Relaxed structures: Pm-3m HoRh(110) on I-42d SiO2(001)

3 cells of HoRh(110) on 2 of SiO2(001), with [1-10] along [100]; the film is strained by +2.4% and −3.5% in the plane and +0.7% along its normal. The learned potential PET-MAD placed the film on the substrate, for up to three pairs of terminations. DFT then relaxed up to 6 Å on each side of the interface, with the rest of the substrate held and the rest of the film rigid, and the same atoms of each slab alone.

The interface (15 Ho, 40 O, 15 Rh and 20 Si atoms), relaxed in r2SCAN+rVV10:
90
Lattice="4.8856 0 0 0 9.7713 0 0 0 43.2" pbc="T T F"
O 2.179 3.161 7.334
O 2.179 8.046 7.334
Si 2.685 4.274 8.221
Si 2.685 9.159 8.221
O 4.204 4.529 8.636
O 4.204 9.415 8.636
O 1.787 0.417 9.08
O 1.787 5.303 9.08
Si 0.332 0.199 9.759
Si 0.332 5.085 9.759
O 4.628 1.563 10.375
O 4.628 6.449 10.375
O 0.553 3.999 10.935
O 0.553 8.884 10.935
Si 0.057 2.606 11.568
Si 0.057 7.492 11.568
O 3.629 2.931 12.435
O 3.629 7.817 12.435
O 1.199 1.95 12.499
O 1.199 6.835 12.499
Si 2.443 2.443 13.401
Si 2.443 7.329 13.401
O 2.97 1.221 14.313
O 1.916 3.664 14.313
O 2.97 6.107 14.313
O 1.916 8.55 14.313
Si 2.443 0 15.226
Si 2.443 4.886 15.226
O 1.221 0.527 16.138
O 3.664 4.359 16.138
O 1.221 5.413 16.138
O 3.664 9.244 16.138
Si 0 0 17.05
Si 0 4.886 17.05
O 4.359 1.221 17.963
O 0.527 3.664 17.963
O 4.359 6.107 17.963
O 0.527 8.55 17.963
Si 0 2.443 18.875
Si 0 7.329 18.875
O 3.645 2.986 19.747
O 1.199 1.968 19.84
O 1.228 6.785 19.774
O 3.671 7.827 19.802
Si 2.426 2.56 20.704
Si 2.391 7.419 20.695
O 1.824 8.796 21.334
O 1.971 3.87 21.532
O 2.911 1.425 21.737
O 2.834 6.342 21.815
Si 2.477 0.029 22.411
Si 2.648 4.926 22.547
O 3.823 9.124 22.972
O 4.095 4.376 23.053
O 1.365 0.384 23.584
O 1.699 5.035 23.877
O 1.026 7.668 23.879
Si 0.127 8.985 24.08
Si 0.15 4.5 24.383
O 0.764 2.979 24.877
Ho 1.792 1.092 25.733
Ho 1.988 7.398 25.732
Ho 2.182 4.24 26.216
Rh 4.44 5.735 26.296
Rh 4.209 9.221 26.256
Rh 4.147 2.575 26.368
Rh 2.1 9.135 28.45
Ho 4.542 0.982 28.503
Rh 2.094 2.561 28.524
Rh 2.135 5.937 28.512
Ho 4.582 7.542 28.46
Ho 4.595 4.242 28.562
Ho 2.162 0.989 30.869
Rh 4.605 2.618 30.869
Ho 2.162 4.246 30.869
Rh 4.605 5.875 30.869
Ho 2.162 7.503 30.869
Rh 4.605 9.132 30.869
Ho 4.605 0.988 33.294
Ho 4.605 4.246 33.294
Ho 4.605 7.503 33.294
Rh 2.161 2.617 33.377
Rh 2.161 5.874 33.377
Rh 2.161 9.131 33.377
Rh 4.603 2.618 35.545
Rh 4.603 5.875 35.545
Rh 4.603 9.132 35.545
Ho 2.163 0.989 35.771
Ho 2.163 4.246 35.771
Ho 2.163 7.503 35.771

The strained slab of Pm-3m HoRh(110) alone (15 Ho and 15 Rh atoms), relaxed in r2SCAN+rVV10:
30
Lattice="4.8856 0 0 0 9.7713 0 0 0 23.04" pbc="T T F"
Ho 2.18 0.941 6.725
Ho 2.18 4.198 6.725
Ho 2.18 7.455 6.725
Rh 4.62 2.569 6.932
Rh 4.62 5.827 6.932
Rh 4.62 9.084 6.932
Ho 4.622 0.941 9.138
Rh 2.179 2.569 9.077
Ho 4.622 4.198 9.138
Rh 2.179 5.826 9.077
Ho 4.622 7.455 9.138
Rh 2.179 9.083 9.077
Ho 2.179 0.941 11.518
Rh 4.622 2.57 11.518
Ho 2.179 4.198 11.518
Rh 4.622 5.827 11.518
Ho 2.179 7.455 11.518
Rh 4.622 9.084 11.518
Ho 4.622 0.94 13.943
Ho 4.622 4.197 13.943
Ho 4.622 7.454 13.943
Rh 2.178 2.569 14.026
Rh 2.178 5.826 14.026
Rh 2.178 9.083 14.026
Rh 4.62 2.57 16.194
Rh 4.62 5.827 16.194
Rh 4.62 9.084 16.194
Ho 2.18 0.941 16.42
Ho 2.18 4.198 16.42
Ho 2.18 7.455 16.42
